Relaxed structures: AlAs/In0.625Al0.3125Ga0.0625P on In0.625Al0.3125Ga0.0625P(001)

Each layer is strained to the substrate's lattice, and an alloy is one quasirandom cell.

Bulk AlAs, strained in its (001) plane (AlAs), relaxed in r2SCAN+rVV10:
{"group": "I-4m2", "cell": {"a": 4.048, "c": 5.609}, "sites": [["Al", "2d", 0, 0.5, 0.75], ["As", "2b", 0, 0, 0.5]]}

Bulk In0.625Al0.3125Ga0.0625P, strained in its (001) plane (In0.625Al0.3125Ga0.0625P), relaxed in r2SCAN+rVV10:
{"group": "Pm", "cell": {"a": 8.096, "b": 8.096, "c": 11.433, "beta": 90.0}, "sites": [["Al", "1a", 0.2535, 0, 0.8183], ["Al", "1a", 0.746, 0, 0.3078], ["Al", "1b", 0.7461, 0.5, 0.8164], ["Al", "2c", 0.5042, 0.2458, 0.0575], ["Ga", "1a", 0.7455, 0, 0.8173], ["In", "1a", 0.2554, 0, 0.3078], ["In", "1b", 0.2537, 0.5, 0.8174], ["In", "1b", 0.256, 0.5, 0.3075], ["In", "1b", 0.7454, 0.5, 0.3075], ["In", "2c", 0.5043, 0.2454, 0.5669], ["In", "2c", 0.9949, 0.2455, 0.5678], ["In", "2c", 0.9956, 0.2452, 0.0574], ["P", "1a", 0.4993, 0, 0.7031], ["P", "1a", 0.5144, 0, 0.1772], ["P", "1a", 0.9872, 0, 0.193], ["P", "1a", 0.9996, 0, 0.7077], ["P", "1b", 0.0007, 0.5, 0.1826], ["P", "1b", 0.5009, 0.5, 0.1668], ["P", "1b", 0.5138, 0.5, 0.6934], ["P", "1b", 0.9864, 0.5, 0.6982], ["P", "2c", 0.2508, 0.2501, 0.4399], ["P", "2c", 0.2622, 0.2363, 0.9398], ["P", "2c", 0.7375, 0.25, 0.9302], ["P", "2c", 0.7484, 0.2364, 0.4295]]}

A superlattice of the two layers (32 Al, 24 As, 1 Ga, 15 In and 24 P atoms), relaxed in r2SCAN:
96
Lattice="8.0964 0 0 0 8.0964 0 0 0 33.9841" pbc="T T T"
Al 4.065 4.064 0.716
Al 8.079 4.064 0.716
Al 4.065 8.08 0.671
Al 8.08 8.08 0.671
As 2.024 4.067 2.089
As 6.072 4.05 2.127
As 2.024 8.077 2.058
As 6.072 8.095 2.094
Al 2.024 2.019 3.463
Al 6.072 2.018 3.501
Al 2.024 6.078 3.495
Al 6.072 6.079 3.506
As 0.009 2.022 4.887
As 4.039 2.022 4.887
As 0.003 6.075 4.9
As 4.045 6.075 4.9
Al 0.003 0.003 6.293
Al 4.045 0.003 6.293
Al 0.003 4.046 6.295
Al 4.045 4.046 6.295
As 2.024 0 7.693
As 6.072 0.001 7.688
As 2.024 4.048 7.703
As 6.072 4.047 7.698
Al 2.024 2.017 9.096
Al 6.072 2.017 9.095
Al 2.024 6.079 9.097
Al 6.072 6.079 9.096
As 0.001 2.011 10.495
As 4.048 2.011 10.495
As 0.001 6.086 10.5
As 4.047 6.086 10.5
Al 0.003 0.004 11.925
Al 4.046 0.004 11.925
Al 0.003 4.045 11.872
Al 4.045 4.045 11.872
As 2.024 0.01 13.347
As 6.072 0.004 13.334
As 2.024 4.039 13.267
As 6.072 4.045 13.253
Al 2.024 2.061 14.731
Al 6.072 2.061 14.699
Al 2.024 6.038 14.693
Al 6.072 6.037 14.686
As 4.066 2.129 16.108
As 8.078 2.129 16.108
As 4.051 5.967 16.07
As 8.093 5.967 16.07
Al 4.065 4.068 17.609
Al 8.08 4.068 17.609
In 4.071 8.079 17.589
In 8.073 8.079 17.589
P 2.024 4.052 18.878
P 2.024 0.005 19.045
P 6.072 4.144 18.961
P 6.072 8.002 19.129
Al 6.072 6.041 20.445
In 2.024 2.066 20.481
In 6.072 2.059 20.475
In 2.024 6.038 20.477
P 4.168 6.058 21.858
P 7.977 6.058 21.858
P 4.05 2.029 21.989
P 8.095 2.029 21.989
In 4.089 4.085 23.438
In 8.056 4.085 23.438
In 4.088 8.051 23.448
In 8.057 8.051 23.448
P 2.024 4.162 24.886
P 2.024 7.985 24.939
P 6.072 4.043 25.003
P 6.072 8.093 25.053
In 2.024 2.054 26.308
Al 6.072 2.051 26.321
Al 2.024 6.042 26.295
Ga 6.072 6.038 26.308
P 0.001 5.974 27.599
P 4.047 5.974 27.599
P 4.16 2.12 27.713
P 7.984 2.12 27.713
Al 4.083 4.085 29.052
Al 8.061 4.085 29.052
In 4.088 8.058 29.064
In 8.056 8.058 29.064
P 2.024 4.06 30.296
P 6.072 4.175 30.425
P 2.024 0.004 30.495
P 6.072 7.985 30.624
In 2.024 2.083 31.907
In 6.072 2.078 31.911
In 2.024 6.027 31.917
Al 6.072 6.033 31.946
P 0 2.047 33.436
P 4.048 2.047 33.436
P 4.142 6.046 33.356
P 8.003 6.046 33.356
